Relaxed point defects in ZnAlAsS (R3m)

Each is one defect in a periodic cell, named by the atoms that it adds and removes. Nearby atoms may have rearranged, and its site needn't be the most stable one. Unless it was free, the lattice is the bulk crystal's, which may come from another functional.

Be in place of one Al atom (Al11As12BeS12Zn12, charge -1), relaxed in r2SCAN:
48
Lattice="-7.8649 2.2704 -6.3561 -1.9662 -7.9464 -6.3561 -9.8311 1.1352 6.3561" pbc="T T T"
Al -9.839 -3.404 -9.593
As -7.878 -4.553 -8.755
As -11.808 -4.536 -8.758
Zn -15.722 -4.54 -6.429
Zn -3.936 -4.538 -6.359
Zn -9.826 -1.146 -6.351
Zn -11.741 -4.568 -6.326
Zn -7.913 -4.572 -6.319
Zn -13.759 -1.135 -6.346
S -13.767 -5.671 -5.547
S -5.901 -5.679 -5.526
S -15.728 -2.279 -5.531
S -11.792 -2.274 -5.532
S -7.864 -2.277 -5.523
S -9.817 1.135 -5.544
S -9.832 -5.679 -5.433
Be -9.843 -5.686 -3.292
Al -13.714 -5.695 -3.229
Al -5.952 -5.698 -3.207
Al -15.735 -2.278 -3.227
Al -11.752 -2.305 -3.214
Al -7.906 -2.313 -3.205
Al -3.932 -2.274 -3.231
Al -9.82 1.136 -3.23
Al -5.899 1.121 -3.237
Al -13.767 1.186 -3.218
As -7.997 -6.735 -2.477
As -9.826 -3.565 -2.475
As -13.759 -3.408 -2.421
As -5.893 -3.407 -2.412
As -1.951 -3.394 -2.418
As -15.725 0 -2.422
As -11.795 -0.002 -2.434
As -7.862 -0.02 -2.401
As -3.911 0.002 -2.417
Zn -9.825 -3.418 -0.068
Zn -15.736 0.007 -0.004
Zn -11.774 0.011 -0.015
Zn -3.931 -0.005 0.007
Zn -7.869 0.06 0.029
S -11.799 -4.542 0.813
S -13.759 -1.129 0.815
S -9.83 -1.146 0.808
S -5.901 -1.135 0.819
S -15.733 2.269 0.815
Al -9.819 -1.09 3.124
As -9.705 1.202 3.863
Zn -9.815 1.143 6.271

Be in place of one Al atom (Al11As12BeS12Zn12, charge +1), loosely relaxed in r2SCAN:
48
Lattice="-7.8649 2.2704 -6.3561 -1.9662 -7.9464 -6.3561 -9.8311 1.1352 6.3561" pbc="T T T"
Al -9.816 -3.38 -9.604
As -11.821 -4.515 -8.752
As -7.879 -4.545 -8.753
Zn -15.751 -4.531 -6.401
Zn -5.919 -1.128 -6.351
Zn -11.768 -4.554 -6.326
Zn -7.915 -4.568 -6.329
Zn -3.943 -4.548 -6.346
Zn -13.771 -1.136 -6.317
Zn -9.841 -1.117 -6.334
S -13.784 -5.668 -5.568
S -9.852 -5.686 -5.468
S -5.923 -5.686 -5.543
S -15.741 -2.273 -5.536
S -11.798 -2.269 -5.547
S -7.89 -2.28 -5.546
S -9.815 1.152 -5.539
Be -9.735 -5.62 -3.396
Al -5.93 -5.686 -3.25
Al -13.694 -5.639 -3.277
Al -7.89 -2.291 -3.254
Al -3.92 -2.258 -3.272
Al -15.725 -2.261 -3.242
Al -11.75 -2.267 -3.246
Al -5.875 1.139 -3.249
Al -13.738 1.182 -3.248
Al -9.794 1.161 -3.234
As -8.043 -6.745 -2.459
As -9.867 -3.588 -2.462
As -13.761 -3.395 -2.409
As -5.931 -3.421 -2.389
As -1.963 -3.366 -2.403
As -15.724 0.009 -2.409
As -11.787 0.01 -2.426
As -7.861 -0.03 -2.399
As -3.901 -0.006 -2.403
Zn -11.783 -6.792 -0.015
Zn -9.83 -3.422 -0.047
Zn -11.793 0.006 -0.008
Zn -7.868 0.039 0.026
Zn -3.929 -0.01 0.022
S -11.806 -4.532 0.815
S -13.781 -1.138 0.798
S -9.839 -1.148 0.788
S -5.904 -1.133 0.808
S -15.737 2.265 0.814
Al -9.769 -1.087 3.078
As -9.726 1.201 3.913

Be in place of one Al atom (Al11As12BeS12Zn12, atomic moments summing to 0.6 μB), loosely relaxed in r2SCAN:
48
Lattice="-7.8649 2.2704 -6.3561 -1.9662 -7.9464 -6.3561 -9.8311 1.1352 6.3561" pbc="T T T"
Al -9.827 -3.397 -9.602
As -7.876 -4.553 -8.762
As -11.813 -4.531 -8.763
Zn -3.934 -4.555 -6.352
Zn -15.739 -4.54 -6.416
Zn -5.911 -1.129 -6.36
Zn -11.757 -4.561 -6.335
Zn -7.915 -4.577 -6.332
Zn -13.762 -1.137 -6.334
Zn -9.829 -1.143 -6.344
S -13.775 -5.675 -5.565
S -9.808 1.136 -5.551
S -9.845 -5.685 -5.452
S -5.913 -5.689 -5.54
S -15.728 -2.282 -5.535
S -11.795 -2.275 -5.545
S -7.871 -2.287 -5.539
Be -9.792 -5.661 -3.351
Al -13.703 -5.666 -3.262
Al -3.924 -2.275 -3.262
Al -5.94 -5.7 -3.236
Al -15.727 -2.277 -3.235
Al -11.751 -2.288 -3.235
Al -7.899 -2.311 -3.235
Al -9.806 1.141 -3.24
Al -5.882 1.123 -3.239
Al -13.746 1.172 -3.234
As -8.017 -6.748 -2.473
As -9.848 -3.581 -2.469
As -13.753 -3.405 -2.415
As -5.91 -3.422 -2.404
As -1.953 -3.382 -2.412
As -15.718 -0.002 -2.421
As -11.783 -0.002 -2.432
As -7.86 -0.032 -2.41
As -3.897 -0.014 -2.413
Zn -9.819 -3.425 -0.057
Zn -11.773 -6.807 -0.049
Zn -11.783 0.002 -0.016
Zn -3.925 -0.015 0.012
Zn -7.865 0.05 0.017
S -11.797 -4.546 0.811
S -9.829 -1.152 0.789
S -13.772 -1.142 0.798
S -5.901 -1.135 0.811
S -15.728 2.261 0.819
Al -9.787 -1.099 3.092
As -9.714 1.196 3.886
